Relaxed surfaces of BP (F-43m)

Miller indices refer to the conventional cell with roughly a = 4.5 Å. A slab's termination, or an adsorbate's site, needn't be the most stable one. Unless it was free, the lattice is the bulk crystal's, which may come from another functional.

A (100) slab (14 B and 14 P atoms), relaxed in r2SCAN+rVV10 with the first 12 atoms held:
28
Lattice="3.2041 0 0 0 6.4082 0 0 0 28.3666" pbc="T T F"
B 0 0 11.351
B 0 3.204 11.351
P 1.602 0 12.484
P 1.602 3.204 12.484
B 1.602 1.602 13.617
B 1.602 4.806 13.617
P 0 1.602 14.75
P 0 4.806 14.75
B 0 0 15.883
B 0 3.204 15.883
P 1.602 0 17.015
P 1.602 3.204 17.015
B 0 3.981 7.17
B 0 5.632 7.17
P 1.602 3.252 7.884
P 1.602 6.361 7.884
B 1.602 1.602 8.968
B 1.602 4.806 9.179
P 0 1.602 10.152
P 0 4.806 10.278
B 1.602 4.806 18.088
B 1.602 1.602 18.209
P 0 4.806 19.171
P 0 1.602 19.394
B 0 3.303 20.412
B 0 6.309 20.412
P 1.602 3.702 21.466
P 1.602 5.911 21.466

A (331) slab (15 B and 15 P atoms), relaxed in r2SCAN+rVV10 with the first 12 atoms held:
30
Lattice="3.2041 0 0 1.602 6.9832 0 0 0 28.4535" pbc="T T F"
B 1.602 3.308 11.238
P 0 0 12.018
B 3.204 5.881 12.278
P 1.602 2.573 13.057
B 3.204 1.47 13.317
P 3.204 5.145 14.097
B 1.602 4.043 14.357
P 3.204 0.735 15.136
B 3.204 6.616 15.396
P 1.602 3.308 16.176
B 3.204 2.205 16.436
P 3.204 5.881 17.215
P 1.602 1.088 6.736
B 3.204 0.292 7.394
P 3.204 3.688 7.842
B 1.602 2.622 8.032
P 1.602 6.184 8.932
B 3.204 5.098 9.18
P 1.602 1.854 9.912
B 3.204 0.749 10.188
P 3.204 4.402 10.996
B 1.602 4.778 17.461
P 3.204 1.489 18.276
B 1.602 0.384 18.5
P 1.602 4.056 19.293
B 3.204 2.972 19.571
B 1.602 5.618 20.346
P 3.204 6.576 20.446
B 1.602 1.309 21.249
P 3.204 2.323 21.486

A (111) slab (6 B and 6 P atoms), relaxed in r2SCAN+rVV10 with the first 4 atoms held:
12
Lattice="3.2041 0 0 -1.602 2.7748 0 0 0 27.3747" pbc="T T F"
P 0 1.85 12.052
B 1.602 0.925 12.706
P 1.602 0.925 14.668
B 0 0 15.322
P 1.602 0.925 6.923
B 0 0 7.455
P 0 0 9.447
B 0 1.85 10.089
P 0 0 17.294
B 0 1.85 17.926
P 0 1.85 19.983
B 1.602 0.925 20.292

A (211) slab (30 B and 30 P atoms), relaxed in r2SCAN+rVV10 with the first 20 atoms held:
60
Lattice="6.4082 0 0 0 7.8484 0 0 0 26.5892" pbc="T T F"
P 0 3.27 11.445
P 3.204 3.27 11.445
B 0 5.232 11.445
B 3.204 5.232 11.445
P 1.602 0.654 12.37
P 4.806 0.654 12.37
B 1.602 2.616 12.37
B 4.806 2.616 12.37
B 0 0 13.295
B 3.204 0 13.295
P 0 5.886 13.295
P 3.204 5.886 13.295
P 1.602 3.27 14.22
P 4.806 3.27 14.22
B 1.602 5.232 14.22
B 4.806 5.232 14.22
P 0 0.654 15.144
P 3.204 0.654 15.144
B 0 2.616 15.144
B 3.204 2.616 15.144
P 1.652 0.684 6.786
P 4.756 0.684 6.786
B 2.343 2.351 7.208
B 4.065 2.351 7.208
B 0 0.072 7.653
P 3.204 5.825 7.691
B 3.204 7.749 7.686
P 0 5.984 7.902
P 1.604 3.309 8.68
P 4.804 3.309 8.68
B 1.623 5.262 8.656
B 4.785 5.262 8.656
P 3.204 0.625 9.578
P 0 0.659 9.574
B 0 2.622 9.559
B 3.204 2.606 9.633
B 1.601 0.002 10.51
B 4.807 0.002 10.51
P 1.603 5.898 10.53
P 4.805 5.898 10.53
B 1.606 0.002 16.063
B 4.802 0.002 16.063
P 1.601 5.891 16.077
P 4.807 5.891 16.077
P 0 3.252 16.971
P 3.204 3.262 17.039
B 0 5.206 16.974
B 3.204 5.205 16.963
B 1.579 2.625 17.94
B 4.829 2.625 17.94
P 1.607 0.671 17.968
P 4.801 0.671 17.968
B 3.204 7.737 18.621
B 0 7.844 18.65
P 3.204 5.838 18.885
P 0 6.019 18.925
B 1.534 5.044 19.417
B 4.875 5.044 19.417
P 1.162 3.266 19.814
P 5.246 3.266 19.814
